Relaxed structures from a DFT study of an As dangling bond (backed by one As, one Ga and one In) near the interface of Al2O3 on As-terminated In0.5Ga0.5As(001)

They can include metastable forms and reference structures, such as a clean host or a free molecule. Learned potentials proposed many of the starting structures, and made any amorphous part.

A periodic cell (Al116As112Ga48H7In48O162, charge -1), relaxed in HSE06:
493
Lattice="11.849 11.7451 0 -11.849 11.7451 0 -0.5169 -0.4714 31.2563" pbc="T T T"
As 4.153 4.724 0.201
As 9.691 9.821 0.226
As -10.912 12.482 0.221
As 0.935 12.473 0.232
As -3.903 13.806 0.245
As 7.933 13.789 0.234
As 4.156 16.474 0.205
As -3.725 7.731 0.279
As -3.661 19.557 0.256
As -1.202 4.831 0.401
H 5.254 5.759 0.381
As -1.183 16.613 0.403
H 5.261 17.502 0.393
As 0.67 6.494 0.501
As 0.656 18.317 0.518
As -8.382 9.357 0.634
As 3.489 9.361 0.645
As -2.243 9.685 0.65
In -6.058 8.725 1.546
In 5.848 8.72 1.499
In -0.035 14.52 1.544
In -0.051 2.748 1.562
Ga -9.2 11.474 1.619
Ga 2.677 11.485 1.612
In 5.758 14.65 1.628
Ga 8.72 11.54 1.748
In -6.118 14.704 1.678
Ga -3.315 11.748 1.755
Ga -2.843 17.725 1.847
In -0.326 20.509 1.778
Ga 2.636 5.725 1.906
Ga -2.847 5.917 1.876
In -0.144 8.607 1.88
Ga 2.614 17.496 1.876
As -7.728 13.07 3.009
As 4.13 13.072 3.01
As -4.476 4.393 3.106
As -1.751 13.149 3.101
As 10.087 13.128 3.106
As -4.457 16.172 3.104
As 4.205 7.214 3.158
As 7.264 10.149 3.208
As -4.6 10.175 3.205
As 4.188 18.948 3.173
As 1.421 4.114 3.287
As 1.401 10.133 3.295
As 1.43 15.872 3.279
As 1.361 21.857 3.264
As -1.703 7.288 3.509
As -1.694 19.071 3.489
In -6.192 11.674 4.633
In 5.675 11.657 4.609
Ga -3.153 14.589 4.578
Ga 8.69 14.566 4.577
In 5.717 5.732 4.675
Ga 2.816 8.64 4.673
In -0.254 11.624 4.651
In 11.604 11.621 4.651
Ga -8.996 14.474 4.684
Ga 2.855 14.478 4.671
In -0.127 17.415 4.727
In 5.717 17.467 4.67
Ga 2.784 20.391 4.656
In -0.123 5.643 4.763
Ga 8.643 8.741 4.764
Ga -3.196 8.754 4.767
As -7.73 10.164 6.126
As 4.137 10.168 6.132
As -10.425 13.035 6.128
As 1.424 13.038 6.118
As -4.525 13.108 6.076
As 7.319 13.096 6.078
As -1.81 16.002 6.143
As -1.82 4.236 6.153
As 4.18 4.221 6.16
As -4.566 7.223 6.156
As 1.455 7.18 6.165
As -1.802 10.194 6.197
As 10.043 10.191 6.191
As 4.178 15.963 6.16
As 1.448 18.927 6.162
As -4.564 18.962 6.17
In -0.171 2.78 7.584
Ga 2.797 5.705 7.61
Ga -3.171 5.755 7.605
In -6.137 8.71 7.62
In -0.179 8.663 7.6
In 5.718 8.707 7.629
Ga -9.083 11.591 7.633
Ga 2.766 11.59 7.627
Ga -3.176 11.664 7.607
Ga 8.677 11.657 7.605
In -6.08 14.525 7.637
In -0.171 14.533 7.573
In 5.768 14.52 7.632
Ga -3.171 17.499 7.61
Ga 2.794 17.453 7.603
In -0.186 20.412 7.596
As -4.523 4.289 9.097
As 1.405 4.262 9.069
As -1.8 7.216 9.082
As 4.137 7.191 9.07
As -10.446 10.122 9.1
As 1.405 10.124 9.1
As -4.523 10.178 9.079
As 7.33 10.178 9.085
As -7.697 13.062 9.102
As -1.778 13.094 9.063
As 4.149 13.061 9.099
As 10.068 13.089 9.068
As -4.52 16.032 9.102
As 1.404 16.009 9.065
As 4.137 18.937 9.065
As -1.799 18.962 9.085
In -0.196 -0.131 10.541
Ga -3.126 2.822 10.527
Ga 2.779 2.809 10.541
In -0.224 5.708 10.533
Ga 2.768 8.622 10.55
In -0.196 11.617 10.537
Ga -3.124 14.566 10.53
Ga 2.777 14.554 10.537
In -0.223 17.454 10.533
Ga 2.768 20.368 10.547
In 5.703 5.741 10.568
Ga -3.159 8.714 10.557
Ga 8.692 8.712 10.561
In -6.094 11.614 10.594
In 5.754 11.614 10.593
In 5.701 17.487 10.565
As 1.378 1.381 11.994
As -1.77 4.221 12.049
As -4.551 7.227 12.006
As 1.36 7.162 12.006
As -7.668 10.063 11.993
As 4.18 10.063 11.994
As -1.773 10.175 12.042
As 10.077 10.175 12.046
As -4.485 13.144 12.02
As 1.378 13.126 11.992
As 7.362 13.146 12.019
As -1.768 15.966 12.049
As 1.362 18.908 12.005
As -4.55 18.972 12.01
As 4.128 4.254 12.061
As 4.126 16 12.058
Ga -9.058 11.597 13.315
Ga 2.789 11.596 13.314
Ga -3.197 5.715 13.409
Ga -3.195 17.459 13.411
Ga 2.672 5.675 13.497
In -0.191 8.657 13.492
Ga -3.092 11.728 13.493
Ga 8.756 11.73 13.492
In -6.056 14.586 13.545
In 5.79 14.587 13.544
Ga 2.672 17.421 13.497
In -0.188 20.403 13.494
In -0.169 2.796 13.598
In -6.101 8.649 13.585
In 5.747 8.648 13.587
In -0.168 14.541 13.598
As -10.429 10.246 14.818
As 1.418 10.244 14.816
As -7.704 13.003 14.8
As 4.142 13.004 14.798
As 4.009 7.136 14.938
As -1.877 7.151 14.868
As -4.449 10.269 14.896
As 7.399 10.27 14.896
As -1.875 18.896 14.868
As 4.01 18.883 14.937
As -1.718 1.347 15.146
As 1.383 4.246 15.146
As -4.544 4.418 15.053
As -1.716 13.091 15.146
As 1.384 15.991 15.145
As -4.541 16.161 15.055
Ga -3.07 8.78 16.312
Ga 8.78 8.781 16.31
Ga -9.004 8.871 16.289
Ga 2.843 8.872 16.287
In -6.224 11.55 16.376
In 5.623 11.551 16.374
Ga -9.066 14.276 16.423
Ga 2.783 14.274 16.425
Ga -3.152 2.939 16.47
In -0.328 5.795 16.48
Ga -3.147 14.682 16.471
In -0.326 17.54 16.48
In 5.513 5.728 16.566
In -11.935 11.518 16.606
In -0.087 11.516 16.606
In 5.509 17.473 16.565
As -5.277 7.978 17.515
As 0.733 7.992 17.497
As 6.572 7.98 17.511
As 0.735 19.736 17.497
H -3.418 12.08 17.74
H 8.427 12.081 17.739
As -9.726 12.319 17.782
As 2.121 12.314 17.78
As -4.527 13.115 17.77
As 7.317 13.116 17.769
As -7.275 15.27 17.761
As 4.573 15.273 17.758
As -1.212 9.474 17.914
As -7.164 9.6 17.868
As 4.683 9.601 17.866
As -1.208 21.22 17.913
As -1.859 4.517 18.252
As -1.854 16.26 18.253
H 1.048 7.691 18.948
H 1.05 19.436 18.948
Al 3.012 3.957 19.444
Al 3.015 15.699 19.446
O 9.604 11.515 19.744
O 1.412 4.668 19.758
O -4.965 5.907 19.833
O -2.239 11.52 19.751
O 1.416 16.415 19.76
O -4.967 17.653 19.829
Al -0.164 3.755 19.868
Al -4.93 7.851 19.91
Al 6.918 7.85 19.906
Al -0.159 15.502 19.874
O -0.005 1.969 19.965
Al -3.211 5.719 19.982
O -0.001 13.716 19.968
Al -3.212 17.462 19.977
Al -10.281 12.805 20.076
Al 1.569 12.801 20.075
O -4.9 9.624 20.192
O 6.946 9.622 20.192
Al -4.375 13.494 20.199
Al 7.466 13.491 20.198
O -7.318 12.104 20.317
O 4.529 12.1 20.321
O -3.072 7.493 20.403
O -3.071 19.237 20.395
Al -1.446 1.058 20.506
O -2.717 2.341 20.529
Al -3.51 10.68 20.517
Al 8.337 10.677 20.518
Al -1.441 12.809 20.513
O -2.71 14.092 20.532
O 3.825 5.172 20.561
Al -6.214 10.829 20.626
Al 5.633 10.826 20.63
O -9.096 14.245 20.645
O 2.754 14.238 20.63
O 3.829 16.914 20.564
O -5.744 14.54 20.714
O 6.097 14.535 20.72
Al -7.344 13.715 20.761
Al 4.497 13.709 20.77
Al -6.368 5.755 20.881
Al 5.478 5.755 20.876
Al 2.136 5.845 21.047
O -4.716 11.917 20.951
O 7.131 11.914 20.953
Al 2.141 17.588 21.048
O -6.391 7.521 21.092
O 5.453 7.521 21.087
O -10.721 11.631 21.277
O 1.122 11.626 21.274
O 2.636 7.526 21.404
O 2.643 19.269 21.403
O -0.699 3.873 21.593
O -3.103 4.963 21.609
O 0.397 6.387 21.606
O -0.693 15.619 21.601
O -3.105 16.709 21.604
O 0.403 18.134 21.606
Al -2.012 8.254 21.668
Al -2.008 19.995 21.659
O -0.31 8.887 21.845
O -0.306 20.635 21.839
O -2.711 9.886 21.88
O 9.138 9.878 21.876
Al -2.508 3.328 22.022
Al -7.703 8.327 22.013
Al 4.143 8.325 22.01
O -7.104 10.043 22.018
O 4.739 10.04 22.019
Al -2.505 15.079 22.028
O -1.345 0.744 22.282
O -1.347 12.505 22.292
O -5.604 5.128 22.406
Al 1.084 7.856 22.385
Al -11.204 10.406 22.364
Al 0.642 10.403 22.365
O -5.605 16.876 22.401
Al 1.09 19.606 22.379
O 2.001 4.771 22.504
O -7.43 14.406 22.496
O 4.409 14.405 22.501
Al -5.664 15.075 22.463
Al 6.181 15.072 22.469
O 2.004 16.516 22.507
Al 0.2 4.984 22.636
Al 0.205 16.736 22.642
Al 2.724 3.207 22.745
O -4.046 14.302 22.653
O 7.8 14.3 22.655
Al 2.723 14.958 22.776
Al -3.923 5.892 22.929
Al -3.925 17.64 22.921
O -2.584 7.174 22.99
O -9.91 9.408 23.015
O 1.928 9.402 23.025
O -2.58 18.914 22.979
Al 9.735 10.841 23.23
Al -2.117 10.858 23.228
Al -0.422 1.846 23.329
O 1.246 2.442 23.296
Al -0.43 13.609 23.342
O 1.246 14.182 23.314
Al -7.049 10.983 23.584
Al 4.795 10.979 23.586
O -1.734 3 23.673
O -7.745 7.726 23.715
O 4.102 7.723 23.712
O 5.894 12.497 23.746
O -1.736 14.768 23.686
O -0.444 10.726 23.82
O -5.951 12.498 23.753
O -0.44 22.466 23.82
O -3.377 11.775 24.024
O 8.468 11.755 24.016
Al -4.373 13.237 24.025
Al 7.479 13.219 24.017
O 1.236 7.303 24.083
O -8.303 12.262 24.119
O 3.544 12.259 24.124
O 1.236 19.067 24.08
O -4.767 7.038 24.244
O -4.762 18.79 24.24
O -0.401 5.171 24.322
O -5.728 14.902 24.312
O 6.113 14.902 24.314
O -0.387 16.927 24.326
O -3.529 4.851 24.39
O -5.715 10.014 24.376
O 6.13 10.01 24.373
Al -7.206 13.688 24.44
Al 4.642 13.684 24.445
O -3.533 16.602 24.383
O -2.808 9.441 24.519
O 9.049 9.427 24.52
O 3.229 3.295 24.611
Al -3.052 7.719 24.627
Al -9.268 8.58 24.556
Al 2.579 8.572 24.558
O 3.226 15.039 24.623
Al -3.036 19.449 24.624
Al -6.466 7.176 24.788
Al 5.386 7.18 24.781
O -8.078 9.97 24.846
O 3.765 9.966 24.848
Al -1.884 4.279 24.905
Al -1.882 16.063 24.916
O 0.005 1.38 24.987
Al 7.713 10.434 24.963
Al -4.138 10.454 24.964
O -0.016 13.132 25.002
Al -5.175 4.636 25.105
Al -5.172 16.385 25.102
Al 1.539 2.381 25.203
Al 1.533 14.119 25.223
O 5.103 5.475 25.254
Al 0.815 6.099 25.318
O 5.099 17.219 25.268
Al 0.8 17.886 25.326
Al -11.968 11.452 25.4
Al -0.127 11.453 25.399
Al -8.819 11.447 25.672
Al 3.03 11.442 25.678
Al 3.593 4.611 25.806
O -3.949 13.419 25.814
O 7.902 13.408 25.801
Al 3.583 16.356 25.819
O 2.468 5.894 25.936
O -10.48 10.73 25.928
O 1.359 10.735 25.935
O 2.45 17.633 25.94
O -2.233 18.687 25.925
O -2.276 6.99 25.96
Al -6.527 9.84 25.994
Al 5.326 9.837 25.995
O 0.99 3.666 26.237
O -6.52 8.084 26.314
O 5.316 8.079 26.31
O 2.226 8.43 26.313
O -9.378 13.042 26.279
O 2.471 13.035 26.291
O -6.902 13.723 26.261
O 4.943 13.715 26.26
O 0.984 15.39 26.261
O 2.24 20.17 26.31
O -1.986 3.442 26.453
O -1.519 11.796 26.487
O 10.347 11.798 26.485
O -1.988 15.207 26.456
Al -2.332 1.656 26.625
O -4.735 10.24 26.597
O 7.114 10.217 26.593
Al -2.321 13.421 26.61
O 6.821 15.839 26.749
Al -5.291 14.091 26.765
Al 6.558 14.075 26.752
O -5.035 15.853 26.751
O 0.296 6.71 26.903
O -7.424 11.108 26.873
O 4.425 11.101 26.875
O 0.29 18.483 26.914
Al -1.261 7.55 27.249
O -0.702 9.25 27.267
Al 1.14 9.549 27.342
Al -1.304 19.307 27.27
O -0.695 20.997 27.256
Al 1.141 21.283 27.333
O 3.51 3.852 27.446
Al 2.143 6.977 27.473
Al -8.346 13.779 27.535
Al 3.509 13.771 27.548
O 3.51 15.591 27.456
Al 2.135 18.717 27.481
Al 1.109 3.648 27.973
Al -6.645 7.607 28.048
Al 5.196 7.607 28.045
Al -1.215 10.826 27.991
Al 10.643 10.816 27.996
Al 1.115 15.389 27.991
O 3.827 6.515 28.241
O 3.835 18.258 28.241
O -3.358 20.153 28.25
Al -2.156 3.695 28.317
Al -5.089 4.842 28.347
Al -4.153 10.011 28.261
Al 7.734 9.966 28.251
Al -2.151 15.455 28.318
O -2.469 1.927 28.385
O -5.26 6.576 28.431
O 6.585 6.592 28.428
O -3.441 8.459 28.387
O -11.363 11.119 28.369
O 0.474 11.12 28.376
O -2.471 13.678 28.376
O 6.905 13.728 28.4
O -4.946 13.768 28.425
Al -5.092 16.605 28.35
O 1.863 2.125 28.612
Al -7.089 11.219 28.638
Al 4.767 11.201 28.641
O 1.87 13.863 28.629
O -0.492 4.094 28.678
O 1.681 5.283 28.697
O 1.78 8.44 28.654
O -2.796 11.113 28.713
O 9.05 11.113 28.668
O -0.485 15.826 28.698
O 1.684 17.028 28.705
O 1.794 20.192 28.651
O -3.382 4.911 28.754
O -1.503 6.751 28.835
O 4.697 9.143 28.775
O -7.134 9.151 28.775
O -3.388 16.653 28.759
O -1.495 18.467 28.843
O -7.387 13.082 28.893
O 4.473 13.066 28.9
Al 3.616 4.883 28.97
O 6.562 11.116 28.997
O -5.296 11.169 29.006
Al 3.621 16.625 28.979
Al -3.406 6.852 29.105
Al -3.387 18.604 29.117
O -8.853 11.039 29.184
O 2.987 11.03 29.178
Al -3.85 12.548 29.202
Al 7.977 12.505 29.206
O -6.423 15.84 29.206
O 5.436 15.823 29.204
Al -0.087 5.719 29.35
Al -10.284 12.196 29.346
Al 1.565 12.192 29.354
Al -0.083 17.454 29.379
Al -8.777 9.277 29.579
Al 3.062 9.271 29.585
Al -6.176 14.1 29.694
Al 5.703 14.083 29.694
H -2.355 9.429 30.474
